Relaxed point defects in NaAlSiTeSSe2 (P1)

Each is one defect in a periodic cell, named by the atoms that it adds and removes. Nearby atoms may have rearranged, and its site needn't be the most stable one. Unless it was free, the lattice is the bulk crystal's, which may come from another functional.

One interstitial Al atom (Al8Na7S7Se14Si7Te7, charge +2, atomic moments summing to 0.5 μB), loosely relaxed in r2SCAN+rVV10:
50
Lattice="3.6935 8.9914 4.7755 -9.8021 2.8629 4.6148 -2.13 -7.9198 9.2382" pbc="T T T"
Si -1.383 -0.882 3.817
Si -0.413 5.639 3.82
Te -0.569 1.498 3.941
Te -6.817 1.506 3.999
Na -2.968 3.547 5.541
S -5.934 4.757 5.598
S 0.135 4.779 5.716
S -0.772 -1.692 5.791
Na -8.563 3.415 6.024
Al -6.056 0.209 6.124
Al 0.314 0.354 6.077
Al 1.038 6.803 6.206
Al -5.28 6.853 6.168
Se -3.674 0.718 6.531
Se -2.944 7.219 6.568
Al -2.135 -1.023 7.673
Se -0.537 1.117 8.218
Se -6.837 1.158 8.182
Se 0.1 7.826 8.19
Se -6.062 7.722 8.281
Te -4.537 -2.427 8.398
Si -4.627 1.625 8.479
Si -3.813 8.098 8.489
Te -3.98 4.023 8.613
Na -0.833 5.098 8.875
S -4.664 -5.636 10.12
S -3.801 0.729 10.223
S -3.043 7.153 10.281
Al -3.857 -3.596 10.666
Na -6.377 -0.559 10.755
Al -3.075 2.81 10.782
Na -5.614 5.914 10.81
Se -7.987 -3.175 11.103
Na 0.267 -0.91 11.068
Se -0.745 3.151 11.153
Se -7.181 3.286 11.191
Se -1.573 -3.322 11.261
Se -6.471 9.856 11.504
Se -4.786 -2.522 12.601
Se -11.108 -2.7 12.833
Se -3.879 3.85 12.777
Si -8.869 -2.299 13.025
Si -1.614 4.136 13.013
Si -8.004 4.217 13.112
Te -8.254 0.137 13.244
Te -1.734 0.095 13.239
Te -7.471 6.659 13.294
S -7.228 3.365 14.899
Na -3.617 2.048 15.26
Al -6.635 5.491 15.499

One interstitial Si atom (Al7Na7S7Se14Si8Te7, charge +4), loosely relaxed in r2SCAN+rVV10:
50
Lattice="3.6935 8.9914 4.7755 -9.8021 2.8629 4.6148 -2.13 -7.9198 9.2382" pbc="T T T"
Si -1.116 -1.043 3.73
Te -0.361 1.338 3.84
Si -0.306 5.42 3.816
Te -6.933 1.669 4.05
S -0.38 -1.949 5.52
S 0.547 4.566 5.586
Na -2.925 -3.336 5.788
S -6.378 4.961 5.776
Al 0.355 0.112 6.048
Si -5.653 2.782 6.067
Al -6.312 0.041 6.224
Na -1.71 3.145 6.158
Al 1.112 6.66 6.21
Al -5.196 7.019 6.151
Se -3.96 0.702 6.415
Se -2.863 7.163 6.696
Se -1.403 -5.323 7.934
Se -6.879 1.689 7.927
Se -0.511 1.106 8.068
Se -6.032 8.047 8.157
Se 0.308 7.621 8.253
Te -3.811 3.967 8.38
Te -4.606 -2.443 8.513
Si -4.571 1.611 8.475
Si -3.821 7.975 8.577
Na -2.528 -7.537 9.427
S -4.741 -5.724 10.062
S -3.979 0.739 10.272
Na -6.309 5.898 10.264
S -3.277 7.047 10.411
Na -0.362 -0.639 10.459
Al -3.908 -3.739 10.747
Al -3.204 2.813 10.841
Na -6.135 -0.972 11.048
Se -1.578 -3.384 11.125
Se -0.887 3.18 11.12
Se -7.134 3.182 11.226
Se -6.361 9.826 11.242
Se -7.969 -3.398 11.279
Se -4.009 3.877 12.781
Se -4.698 -2.934 12.875
Si -9 -2.249 12.942
Si -1.748 4.181 13.005
Si -8.048 4.26 13.039
Te -8.184 0.106 13.186
Te -7.226 6.64 13.173
Te -1.892 -0.055 13.26
S -7.443 3.392 14.913
Na -3.667 1.978 15.198
Al -6.599 5.437 15.367

One interstitial Si atom (Al7Na7S7Se14Si8Te7, charge +2), loosely relaxed in r2SCAN+rVV10:
50
Lattice="3.6935 8.9914 4.7755 -9.8021 2.8629 4.6148 -2.13 -7.9198 9.2382" pbc="T T T"
Si -1.181 -1.019 3.738
Si -0.276 5.544 3.763
Te -6.841 1.64 3.894
Te -0.508 1.386 3.996
S -0.416 -1.958 5.52
S -5.943 4.824 5.517
S 0.349 4.626 5.582
Na -8.695 3.696 5.871
Na -2.967 -3.309 5.98
Al -5.165 6.871 6.034
Al 0.366 0.095 6.105
Al -6.129 0.406 6.077
Al 1.054 6.676 6.253
Na -1.959 3.055 6.454
Se -2.861 7.188 6.612
Se -3.812 0.602 6.681
Se -6.104 7.925 7.963
Se -6.992 1.378 8.114
Se -0.471 0.952 8.196
Se 0.252 7.591 8.304
Te -4.914 -2.488 8.376
Si -3.873 8.252 8.414
Si -4.763 1.582 8.508
Te -3.964 3.959 8.732
Na -8.049 -1.113 9.099
S -4.535 -5.615 10.24
Na -6.058 6.018 10.298
S -3.301 7.367 10.278
S -3.988 0.67 10.384
Al -3.945 -3.453 10.551
Na 0.025 -0.791 10.633
Al -3.132 2.757 10.885
Se -7.898 -3.335 11.013
Se -1.619 -3.291 11.079
Se -7.121 3.331 11.166
Se -6.422 9.935 11.207
Se -0.803 3.075 11.288
Se -10.965 -2.423 12.645
Se -4.726 -2.442 12.684
Si -4.809 0.121 12.739
Si -8.684 -2.283 12.873
Te -7.783 0.098 12.912
Se -3.938 3.474 13.023
Si -8.026 4.226 13.06
Si -1.712 4.026 13.162
Te -7.397 6.659 13.226
Te -1.742 0.03 13.259
S -7.302 3.386 14.889
Al -6.565 5.443 15.422
Na -3.187 1.986 15.739

One interstitial Si atom (Al7Na7S7Se14Si8Te7, charge +1, atomic moments summing to 0.4 μB), relaxed in r2SCAN+rVV10:
50
Lattice="3.6935 8.9914 4.7755 -9.8021 2.8629 4.6148 -2.13 -7.9198 9.2382" pbc="T T T"
Si -1.169 -1.048 3.764
Te -6.869 1.617 3.817
Si -0.266 5.499 3.782
Te -0.503 1.363 3.968
S -5.962 4.84 5.512
S -0.398 -1.95 5.562
S 0.381 4.561 5.59
Na -8.568 3.584 5.913
Na -2.974 -3.309 6.019
Al -6.112 0.45 6.017
Al -5.167 6.883 6.042
Al 0.354 0.123 6.113
Na -2.025 3.112 6.338
Al 1.089 6.607 6.291
Se -3.787 0.628 6.501
Se -2.879 7.147 6.692
Se -6.942 1.488 8.016
Se -6.13 7.898 7.998
Se -0.502 1.013 8.178
Se 0.267 7.544 8.329
Te -4.933 -2.492 8.412
Si -4.674 1.629 8.391
Si -3.9 8.212 8.452
Te -3.902 4.032 8.7
Na -7.968 -1.004 9.104
S -4.603 -5.622 10.261
Na -6.061 5.981 10.283
S -3.326 7.401 10.347
S -4.028 0.67 10.358
Al -3.982 -3.469 10.603
Na 0.001 -0.836 10.586
Al -3.158 2.726 10.835
Se -7.948 -3.259 11.032
Se -1.635 -3.315 11.077
Se -7.137 3.35 11.176
Se -0.824 3.066 11.294
Se -6.388 9.877 11.262
Se -11.033 -2.461 12.678
Se -4.7 -2.453 12.729
Si -4.524 0.197 12.755
Si -8.748 -2.21 12.902
Te -7.813 0.125 12.977
Se -3.954 3.43 13.002
Si -8.055 4.264 13.057
Si -1.74 4.015 13.163
Te -7.393 6.685 13.233
Te -1.7 -0.004 13.317
S -7.357 3.42 14.892
Al -6.599 5.468 15.442
Na -3.254 1.859 15.673

S in place of one Na atom (Al7Na6S8Se14Si7Te7, charge +1), relaxed in r2SCAN+rVV10:
49
Lattice="3.6935 8.9914 4.7755 -9.8021 2.8629 4.6148 -2.13 -7.9198 9.2382" pbc="T T T"
Te -0.345 1.338 3.745
Si -1.167 -0.982 3.813
Si -0.376 5.487 3.773
Te -7.27 1.712 4.304
S -9.475 2.331 5.1
S -0.409 -1.846 5.591
S 0.266 4.563 5.613
S -5.955 4.867 5.657
Na -2.309 3.191 5.778
Na -2.817 -3.368 6.031
Al 0.36 0.254 6.022
Al -5.288 6.959 6.111
Al 0.971 6.598 6.199
Al -6.207 0.27 6.363
Se -3.879 0.697 6.43
Se -2.971 7.464 6.651
Se -0.486 1.245 8.035
Se -6.192 7.797 8.2
Se 0.317 7.523 8.291
Se -6.856 1.195 8.416
Si -4.593 1.629 8.412
Te -4.631 -2.477 8.47
Te -3.84 4.024 8.491
Si -3.998 8.175 8.541
S -4.812 -5.726 10.155
S -3.729 0.768 10.177
S -3.206 7.292 10.321
Na -0.376 -0.688 10.353
Na -5.676 5.803 10.522
Al -3.946 -3.703 10.684
Na -6.248 -0.692 10.747
Al -3.027 2.865 10.678
Se -1.62 -3.374 11.135
Se -7.918 -3.306 11.192
Se -0.733 3.123 11.236
Se -7.129 3.354 11.16
Se -6.368 9.648 11.296
Se -11.076 -2.693 12.749
Se -4.76 -2.73 12.735
Se -3.939 3.872 12.658
Si -8.035 4.358 12.998
Si -8.835 -2.298 13.051
Te -8.209 0.156 13.137
Si -1.693 4.13 13.059
Te -7.236 6.743 13.231
Te -1.755 -0.035 13.269
Na -3.82 1.989 14.845
S -7.394 3.474 14.841
Al -6.54 5.49 15.436

S in place of one Na atom (Al7Na6S8Se14Si7Te7, charge -1), relaxed in r2SCAN+rVV10:
49
Lattice="3.6935 8.9914 4.7755 -9.8021 2.8629 4.6148 -2.13 -7.9198 9.2382" pbc="T T T"
Si -1.244 -1.163 3.742
Si -0.364 5.549 3.722
Te -6.841 1.572 3.888
Te -0.704 1.349 4.046
S -5.89 4.826 5.515
S -0.537 -1.988 5.593
S 0.261 4.609 5.567
Na -2.958 -3.472 5.857
Al -6.034 0.316 6.025
Na -2.792 3.796 5.953
Al -5.193 6.907 6.003
Al 1.115 6.631 6.19
Al 0.122 0.063 6.262
Se -3.71 0.826 6.464
Se -2.877 7.19 6.519
S -8.466 4.198 7.538
Se -6.022 7.907 8.023
Se -6.836 0.994 8.169
Se -0.566 0.996 8.342
Se 0.207 7.473 8.255
Te -4.667 -2.541 8.405
Si -4.664 1.582 8.418
Si -3.764 8.157 8.423
Te -4.176 4.039 8.742
Na -7.146 5.642 9.442
S -4.64 -5.751 10.156
S -3.854 0.724 10.212
S -3.096 7.257 10.226
Na -6.362 -0.718 10.547
Al -3.87 -3.678 10.608
Na 0.065 -0.817 10.715
Al -3.207 2.804 10.815
Se -1.582 -3.287 11.092
Se -7.925 -3.231 11.052
Se -7.34 3.272 11.135
Se -0.866 3.096 11.203
Se -6.391 9.895 11.263
Se -4.741 -2.677 12.619
Se -11.064 -2.629 12.66
Si -8.829 -2.289 12.939
Se -3.959 3.65 12.917
Te -8.126 0.138 13.059
Si -1.718 4.046 13.101
Si -8.099 4.237 13.063
Te -7.323 6.613 13.126
Te -1.732 -0.011 13.257
S -7.279 3.4 14.855
Na -3.492 1.894 15.378
Al -6.564 5.492 15.369

S in place of one Al atom (Al6Na7S8Se14Si7Te7, charge +1), loosely relaxed in r2SCAN+rVV10:
49
Lattice="3.6935 8.9914 4.7755 -9.8021 2.8629 4.6148 -2.13 -7.9198 9.2382" pbc="T T T"
Si -1.173 -1.109 3.711
Si -0.475 5.502 3.798
Te -0.403 1.276 3.925
Te -6.867 1.645 3.939
S -6.244 4.515 5.386
S -0.429 -2.058 5.489
Na -9.031 3.569 5.612
S 0.233 4.616 5.614
Na -2.996 -3.328 5.806
Na -2.246 3.186 5.867
Al 0.322 -0.011 6.086
Al -6.042 0.413 6.11
Al 1.007 6.663 6.182
S -5.316 6.706 6.328
Se -3.717 0.692 6.489
Se -3.077 7.376 6.629
Se -1.371 -5.288 7.908
Se -0.549 0.924 8.118
Se -6.848 1.297 8.163
Se 0.255 7.559 8.271
Te -4.613 -2.493 8.439
Si -4.6 1.65 8.37
Se -6.114 7.891 8.355
Te -3.887 4.063 8.502
Si -3.866 8.261 8.608
S -4.638 -5.76 10.091
S -3.853 0.794 10.19
S -3.094 7.333 10.349
Na -6.357 -0.623 10.484
Al -3.911 -3.685 10.654
Na -0.347 -0.585 10.688
Al -3.104 2.858 10.699
Na -5.515 5.744 10.708
Se -8.015 -3.108 10.955
Se -1.607 -3.316 11.176
Se -0.782 3.112 11.159
Se -6.447 9.831 11.161
Se -7.17 2.971 11.307
Se -4.832 -2.825 12.7
Se -3.914 3.804 12.752
Si -8.93 -2.36 12.902
Si -1.651 4.106 13.031
Te -7.432 6.551 13.03
Si -8.11 4.124 13.055
Te -2.012 0.01 13.314
Te -8.06 -0.004 13.461
S -7.425 3.427 14.961
Na -3.609 2.213 15.302
Al -6.655 5.533 15.291

Se in place of one Na atom (Al7Na6S7Se15Si7Te7, charge +1), relaxed in r2SCAN+rVV10:
49
Lattice="3.6935 8.9914 4.7755 -9.8021 2.8629 4.6148 -2.13 -7.9198 9.2382" pbc="T T T"
Si -1.173 -0.935 3.768
Si -0.386 5.503 3.786
Te -0.342 1.389 3.852
Te -7.133 1.682 4.215
Se -9.354 2.717 4.95
S -0.489 -1.867 5.553
Na -3.086 -3.227 5.746
S 0.26 4.646 5.651
S -5.904 4.81 5.68
Na -2.304 3.207 5.81
Al 0.323 0.192 6.075
Al -5.288 6.932 6.115
Al 1.003 6.7 6.165
Al -6.21 0.284 6.354
Se -3.875 0.695 6.464
Se -2.981 7.438 6.645
Se -0.501 1.125 8.128
Se 0.281 7.68 8.217
Se -6.2 7.813 8.185
Se -6.877 1.201 8.405
Si -4.615 1.631 8.431
Te -4.572 -2.488 8.478
Te -3.861 4.029 8.516
Si -4.002 8.169 8.535
S -4.728 -5.758 10.131
S -3.767 0.78 10.205
S -3.229 7.298 10.329
Na -0.281 -0.754 10.463
Na -5.766 5.808 10.524
Al -3.902 -3.725 10.689
Na -6.253 -0.732 10.714
Al -3.035 2.865 10.697
Se -1.591 -3.387 11.175
Se -7.907 -3.347 11.176
Se -0.725 3.15 11.204
Se -7.152 3.291 11.201
Se -6.398 9.76 11.282
Se -4.761 -2.759 12.721
Se -3.906 3.876 12.694
Se -11.039 -2.808 12.792
Si -8.051 4.276 13.05
Si -8.77 -2.376 13.072
Te -8.24 0.083 13.119
Si -1.652 4.129 13.056
Te -1.809 -0.006 13.215
Te -7.295 6.68 13.27
Na -3.807 2.012 14.913
S -7.352 3.377 14.874
Al -6.528 5.408 15.415

Se in place of one Na atom (Al7Na6S7Se15Si7Te7, charge -1), loosely relaxed in r2SCAN+rVV10:
49
Lattice="3.6935 8.9914 4.7755 -9.8021 2.8629 4.6148 -2.13 -7.9198 9.2382" pbc="T T T"
Si -1.209 -1.192 3.709
Si -0.39 5.563 3.713
Te -6.864 1.582 3.917
Te -0.655 1.308 3.985
S 0.283 4.585 5.524
S -5.922 4.828 5.513
S -0.489 -2.006 5.562
Na -2.921 -3.475 5.888
Al -6.062 0.298 6.04
Na -2.562 3.616 5.964
Al -5.21 6.913 6.008
Al 0.206 0.046 6.187
Al 1.112 6.602 6.188
Se -3.72 0.751 6.457
Se -2.899 7.195 6.536
Se -8.323 4.257 7.276
Se -6.057 7.929 8.009
Se -6.821 0.972 8.203
Se -0.531 1.021 8.234
Se 0.235 7.444 8.264
Te -4.718 -2.553 8.389
Si -4.638 1.536 8.41
Si -3.8 8.171 8.426
Te -4.1 3.993 8.68
Na -7.021 5.598 9.429
S -4.652 -5.749 10.16
S -3.816 0.689 10.205
S -3.156 7.256 10.231
Al -3.908 -3.661 10.602
Na -6.328 -0.724 10.598
Na 0 -0.699 10.713
Al -3.18 2.776 10.791
Se -1.629 -3.175 11.033
Se -7.935 -3.234 11.055
Se -7.263 3.243 11.123
Se -0.843 3.073 11.204
Se -6.385 9.851 11.223
Se -11.087 -2.619 12.632
Se -4.766 -2.72 12.652
Si -8.855 -2.28 12.928
Se -3.959 3.622 12.884
Si -8.065 4.242 13.021
Te -8.148 0.142 13.061
Si -1.722 4.026 13.094
Te -7.29 6.615 13.1
Te -1.78 0.001 13.298
S -7.293 3.401 14.834
Na -3.53 1.916 15.394
Al -6.568 5.492 15.352

Se in place of one Al atom (Al6Na7S7Se15Si7Te7, charge +1), relaxed in r2SCAN+rVV10:
49
Lattice="3.6935 8.9914 4.7755 -9.8021 2.8629 4.6148 -2.13 -7.9198 9.2382" pbc="T T T"
Na 0.27 0.754 0.733
Si -1.124 -1.085 3.69
Si -0.447 5.522 3.805
Te -0.329 1.294 3.879
Te -7.001 1.644 4.03
S -0.396 -2.032 5.474
S -6.682 4.583 5.558
S 0.277 4.635 5.609
Na -3.023 -3.222 5.789
Na -2.144 3.118 5.879
Al 0.374 0.013 6.044
Al -6.098 0.396 6.152
Al 1.016 6.69 6.185
Se -5.112 6.437 6.266
Se -3.749 0.677 6.469
Se -2.769 7.503 6.639
Se -1.464 -5.149 7.811
Se -0.532 0.975 8.052
Se -5.991 7.64 8.222
Se -6.83 1.227 8.253
Se 0.302 7.63 8.264
Si -4.586 1.604 8.377
Te -4.649 -2.489 8.481
Te -3.85 4.019 8.494
Si -3.748 8.211 8.552
S -4.654 -5.757 10.112
S -3.791 0.766 10.19
S -3.06 7.301 10.348
Na -6.303 -0.669 10.606
Na -0.418 -0.569 10.576
Al -3.921 -3.679 10.685
Al -3.093 2.838 10.72
Na -5.453 5.684 10.746
Se -8.062 -3.186 11.096
Se -6.434 9.84 11.138
Se -1.617 -3.309 11.171
Se -0.78 3.149 11.159
Se -7.132 3.003 11.304
Se -4.819 -2.816 12.744
Se -3.919 3.786 12.766
Si -9.065 -2.325 12.965
Si -1.661 4.111 13.042
Si -8.098 4.163 13.031
Te -7.391 6.582 13.015
Te -1.958 0.022 13.287
Te -7.986 -0.044 13.448
S -7.473 3.457 14.956
Al -6.678 5.553 15.286
Na -3.664 2.305 15.41

Te in place of one Na atom (Al7Na6S7Se14Si7Te8, charge +1), loosely relaxed in r2SCAN+rVV10:
49
Lattice="3.6935 8.9914 4.7755 -9.8021 2.8629 4.6148 -2.13 -7.9198 9.2382" pbc="T T T"
Si -1.211 -0.961 3.805
Si -0.398 5.44 3.807
Te -0.382 1.37 3.929
Te -7.073 1.7 4.147
Te -9.478 2.933 4.885
S -0.52 -1.9 5.587
S -5.947 4.851 5.643
Na -3.106 -3.261 5.733
S 0.232 4.608 5.687
Na -2.325 3.179 5.841
Al 0.305 0.15 6.12
Al -5.283 6.951 6.116
Al 0.962 6.668 6.202
Al -6.231 0.331 6.328
Se -3.887 0.687 6.487
Se -2.978 7.403 6.664
Se -0.499 1.083 8.178
Se 0.236 7.68 8.242
Se -6.202 7.852 8.169
Se -6.9 1.215 8.395
Si -4.637 1.628 8.443
Te -4.547 -2.534 8.482
Te -3.875 4.028 8.541
Si -3.998 8.196 8.532
S -4.614 -5.832 10.1
S -3.79 0.762 10.209
S -3.257 7.333 10.342
Na -0.211 -0.775 10.541
Na -5.796 5.817 10.48
Al -3.852 -3.77 10.684
Na -6.251 -0.727 10.673
Al -3.044 2.835 10.71
Se -7.879 -3.28 11.14
Se -1.555 -3.431 11.206
Se -0.719 3.104 11.176
Se -7.16 3.288 11.196
Se -6.453 9.755 11.313
Se -4.763 -2.84 12.708
Se -11.015 -2.592 12.653
Se -3.867 3.813 12.744
Si -8.731 -2.283 13.028
Si -1.607 4.076 13.044
Si -8.05 4.276 13.047
Te -8.152 0.155 13.117
Te -1.868 -0.064 13.228
Te -7.306 6.69 13.198
S -7.308 3.426 14.877
Na -3.756 1.958 14.986
Al -6.485 5.476 15.339

Te in place of one Na atom (Al7Na6S7Se14Si7Te8, charge -1), loosely relaxed in r2SCAN+rVV10:
49
Lattice="3.6935 8.9914 4.7755 -9.8021 2.8629 4.6148 -2.13 -7.9198 9.2382" pbc="T T T"
Si -1.245 -1.197 3.727
Te -0.702 1.285 4.008
Te -6.94 1.606 3.986
S -5.838 4.838 5.436
S 0.291 4.578 5.506
S -0.488 -2.012 5.563
Na -2.896 -3.486 5.897
Na -2.461 3.474 5.995
Al -5.201 6.952 5.99
Al -6.133 0.277 6.088
Al 0.208 0.043 6.166
Al 1.073 6.6 6.212
Se -3.779 0.699 6.471
Se -2.906 7.26 6.547
Te -8.141 4.288 7.098
Se -6.095 7.949 7.973
Se -0.53 1.023 8.217
Se -6.838 0.881 8.292
Se 0.2 7.406 8.301
Te -4.717 -2.572 8.373
Si -4.66 1.495 8.429
Si -3.846 8.199 8.433
Te -4.094 3.958 8.66
Na -6.926 5.684 9.561
S -4.634 -5.76 10.152
S -3.788 0.669 10.212
S -3.231 7.25 10.233
Al -3.913 -3.662 10.597
Na -6.239 -0.761 10.678
Na -0.043 -0.578 10.766
Al -3.159 2.764 10.773
Se -7.918 -3.242 11.001
Se -1.655 -3.069 11
Se -7.259 3.241 11.109
Se -0.822 3.057 11.196
Se -6.425 9.848 11.233
Se -11.061 -2.607 12.591
Se -4.775 -2.777 12.675
Si -8.83 -2.262 12.859
Se -3.947 3.611 12.863
Si -2.539 -2.342 12.954
Te -8.143 0.156 13.035
Si -8.064 4.236 13.003
Si -1.71 4.008 13.085
Te -7.286 6.609 13.062
Te -1.846 0.02 13.349
S -7.288 3.398 14.82
Al -6.554 5.489 15.312
Na -3.568 2.023 15.452

Te in place of one Na atom (Al7Na6S7Se14Si7Te8, charge +2, atomic moments summing to 0.6 μB), loosely relaxed in r2SCAN+rVV10:
49
Lattice="3.6935 8.9914 4.7755 -9.8021 2.8629 4.6148 -2.13 -7.9198 9.2382" pbc="T T T"
Si -1.236 -1.032 3.785
Te -0.384 1.329 3.796
Si -0.364 5.408 3.811
Te -7.133 1.749 4.175
Te -9.552 2.98 4.971
S -0.54 -1.872 5.598
Na -3.16 -3.295 5.712
S 0.235 4.575 5.696
S -5.921 4.85 5.66
Na -2.376 3.275 5.905
Al 0.383 0.149 6.061
Al -5.292 6.966 6.133
Al 0.948 6.637 6.214
Al -6.228 0.354 6.333
Se -3.887 0.722 6.468
Se -2.992 7.458 6.685
Se -0.495 1.134 8.059
Se 0.214 7.671 8.237
Se -6.222 7.856 8.184
Se -6.89 1.226 8.406
Si -4.624 1.646 8.442
Te -4.521 -2.542 8.483
Te -3.873 4.045 8.573
Si -4.025 8.22 8.56
S -4.614 -5.839 10.102
S -3.769 0.75 10.189
S -3.261 7.36 10.354
Na -0.228 -0.758 10.476
Na -5.776 5.845 10.505
Al -3.835 -3.776 10.676
Na -6.236 -0.743 10.659
Al -3.037 2.822 10.719
Se -1.527 -3.5 11.225
Se -7.885 -3.322 11.153
Se -0.707 3.067 11.184
Se -7.115 3.31 11.177
Se -6.458 9.699 11.32
Se -4.73 -2.839 12.708
Se -11.018 -2.616 12.698
Se -3.854 3.815 12.746
Si -8.715 -2.31 13.037
Si -1.596 4.069 13.034
Si -8.048 4.302 13.014
Te -8.161 0.133 13.111
Te -1.825 -0.085 13.225
Te -7.291 6.701 13.234
S -7.353 3.419 14.85
Na -3.76 2.008 14.999
Al -6.497 5.443 15.36

Te in place of one Al atom (Al6Na7S7Se14Si7Te8, charge +1), relaxed in r2SCAN+rVV10:
49
Lattice="3.6935 8.9914 4.7755 -9.8021 2.8629 4.6148 -2.13 -7.9198 9.2382" pbc="T T T"
Na 0.109 0.723 0.585
Si -1.055 -1.049 3.672
Te -0.238 1.319 3.832
Si -0.432 5.534 3.827
Te -7.017 1.604 3.999
S -0.361 -1.999 5.467
S -6.931 4.578 5.555
S 0.321 4.662 5.623
Na -3.067 -3.106 5.814
Na -2.001 3.026 5.941
Al 0.416 0.047 6.013
Al -6.096 0.406 6.136
Te -4.958 6.203 6.206
Al 1.069 6.717 6.182
Se -3.741 0.658 6.47
Se -2.62 7.455 6.683
Se -1.551 -5.08 7.757
Se -0.528 1.008 8.007
Se -6.822 1.268 8.227
Se -5.924 7.52 8.228
Se 0.367 7.707 8.242
Si -4.574 1.586 8.377
Te -4.735 -2.466 8.548
Te -3.769 3.977 8.525
Si -3.692 8.157 8.551
S -4.673 -5.747 10.143
S -3.821 0.739 10.206
S -3.01 7.283 10.371
Na -0.432 -0.629 10.49
Na -6.446 -0.62 10.598
Al -3.961 -3.666 10.728
Al -3.122 2.793 10.793
Na -5.404 5.7 10.788
Se -8.125 -3.204 11.133
Se -6.381 9.846 11.13
Se -1.652 -3.308 11.178
Se -0.82 3.184 11.19
Se -7.101 3.078 11.284
Se -4.812 -2.821 12.818
Se -3.959 3.756 12.819
Si -9.173 -2.302 12.962
Si -8.098 4.215 13.007
Te -7.4 6.634 13.005
Si -1.705 4.126 13.079
Te -1.897 0.025 13.261
Te -8.034 -0.048 13.4
S -7.524 3.493 14.938
Al -6.725 5.584 15.274
Na -3.609 2.233 15.446

Te in place of one Si atom (Al7Na7S7Se14Si6Te8, charge +2), relaxed in r2SCAN+rVV10:
49
Lattice="3.6935 8.9914 4.7755 -9.8021 2.8629 4.6148 -2.13 -7.9198 9.2382" pbc="T T T"
Si -1.172 -1.023 3.716
Si -0.377 5.578 3.838
Te -0.454 1.38 3.893
Te -6.753 1.645 3.904
S -0.474 -1.911 5.529
S -6.213 4.637 5.513
S 0.356 4.653 5.611
Na -2.959 -3.353 5.78
Na -8.941 3.545 5.756
Al -5.462 6.7 5.976
Al 0.312 0.138 6.059
Na -2.067 3.232 6.059
Al -5.999 0.43 6.191
Al 1.115 6.703 6.182
Se -3.089 7.086 6.379
Se -3.697 0.754 6.537
Se -1.42 -5.486 7.98
Se -6.486 7.547 8.016
Se -0.537 1.143 8.066
Se -6.865 1.394 8.164
Se 0.265 7.609 8.225
Te -4.609 -2.47 8.434
Si -4.606 1.689 8.427
Te -3.997 8.068 8.527
Te -3.839 4.078 8.594
S -4.669 -5.708 10.161
S -3.914 0.785 10.243
Na -0.393 -0.589 10.43
Na -6.524 -0.569 10.494
S -2.999 7.253 10.604
Al -3.974 -3.656 10.73
Al -3.122 2.827 10.786
Na -5.62 5.626 10.781
Se -8.016 -3.407 11.128
Se -1.596 -3.235 11.147
Se -0.795 3.117 11.209
Se -7.171 3.174 11.208
Se -6.366 9.851 11.234
Se -4.753 -2.724 12.799
Se -3.923 3.787 12.835
Si -8.984 -2.359 12.914
Si -8.084 4.222 13.022
Te -8.27 0.048 13.084
Si -1.665 4.106 13.07
Te -7.312 6.616 13.178
Te -1.79 0.041 13.26
S -7.468 3.331 14.876
Na -3.54 1.923 15.206
Al -6.657 5.375 15.369

Te in place of one Si atom (Al7Na7S7Se14Si6Te8, charge +1, atomic moments summing to 0.7 μB), relaxed in r2SCAN+rVV10:
49
Lattice="3.6935 8.9914 4.7755 -9.8021 2.8629 4.6148 -2.13 -7.9198 9.2382" pbc="T T T"
Si -1.196 -1.024 3.686
Si -0.424 5.536 3.785
Te -0.471 1.374 3.882
Te -6.701 1.612 4.012
S -0.495 -1.909 5.504
S -6.173 4.703 5.47
S 0.3 4.643 5.588
Na -3.028 -3.281 5.829
Na -8.864 3.539 5.755
Na -2.165 3.262 6.006
Al -5.425 6.767 5.978
Al 0.295 0.138 6.055
Al 1.079 6.69 6.143
Se -3.04 7.084 6.199
Al -5.982 0.349 6.253
Se -3.669 0.72 6.585
Se -1.409 -5.458 7.98
Se -6.381 7.584 8.036
Se -0.544 1.095 8.089
Se -6.843 1.351 8.22
Se 0.241 7.611 8.191
Te -4.668 -2.483 8.5
Si -4.589 1.667 8.455
Te -3.843 7.97 8.513
Te -3.849 4.068 8.61
S -4.706 -5.756 10.155
S -3.881 0.772 10.265
Na -0.305 -0.701 10.471
Na -6.487 -0.592 10.565
Al -3.995 -3.7 10.725
Al -3.119 2.823 10.792
Na -5.552 5.735 10.814
S -2.913 7.184 10.77
Se -8.026 -3.257 11.041
Se -1.665 -3.318 11.123
Se -0.806 3.139 11.231
Se -7.186 3.251 11.17
Se -6.399 9.863 11.199
Se -4.811 -2.751 12.765
Se -3.961 3.746 12.836
Si -8.969 -2.295 12.884
Si -8.098 4.25 13.012
Te -8.293 0.116 13.088
Si -1.711 4.101 13.093
Te -1.813 0.001 13.21
Te -7.389 6.661 13.157
S -7.427 3.383 14.857
Na -3.563 1.89 15.24
Al -6.658 5.447 15.343

Na in place of one S atom (Al7Na8S6Se14Si7Te7, charge +1), relaxed in r2SCAN+rVV10:
49
Lattice="3.6935 8.9914 4.7755 -9.8021 2.8629 4.6148 -2.13 -7.9198 9.2382" pbc="T T T"
Na 0.051 0.539 0.656
Na -3.727 2.077 3.701
Si -1.166 -1.051 3.765
Si -0.413 5.453 3.845
Te -0.522 1.374 3.887
Te -6.97 1.502 3.853
S -0.369 -1.815 5.603
S 0.41 4.604 5.645
Al -6.2 0.276 6.061
Al 0.269 0.301 6.129
Al 1.041 6.709 6.2
Na -2.723 -3.153 6.312
Se -3.852 0.625 6.468
Se -3.037 7.053 6.51
Na -1.066 4.24 8.005
Se -6.177 7.761 8.001
Se -6.975 1.214 8.118
Se -0.523 1.205 8.225
Se 0.266 7.52 8.333
Si -4.733 1.585 8.352
Si -3.927 8.075 8.368
Te -4.803 -2.471 8.519
Te -4.145 4.016 8.522
S -4.7 -5.744 10.131
S -3.987 0.783 10.208
S -3.255 7.21 10.212
Na -6.625 -0.621 10.47
Na -5.937 6.159 10.543
Na -0.217 -0.716 10.639
Al -3.94 -3.654 10.675
Al -3.3 2.881 10.73
Se -1.634 -3.339 11.17
Se -0.939 3.172 11.194
Se -7.207 3.548 11.203
Se -6.428 9.818 11.255
Se -7.867 -3.23 11.386
Se -4.778 -2.865 12.786
Se -10.975 -2.385 12.839
Se -4.051 3.867 12.794
Te -8.129 0.406 13.063
Si -1.8 4.119 13.095
Si -8.067 4.416 13.136
Si -8.689 -2.105 13.254
Te -1.99 -0.012 13.298
Te -7.299 6.792 13.416
Na -5.196 1.563 14.124
S -7.351 3.532 14.976
Al -7.499 -1.078 15.169
Al -6.493 5.559 15.599
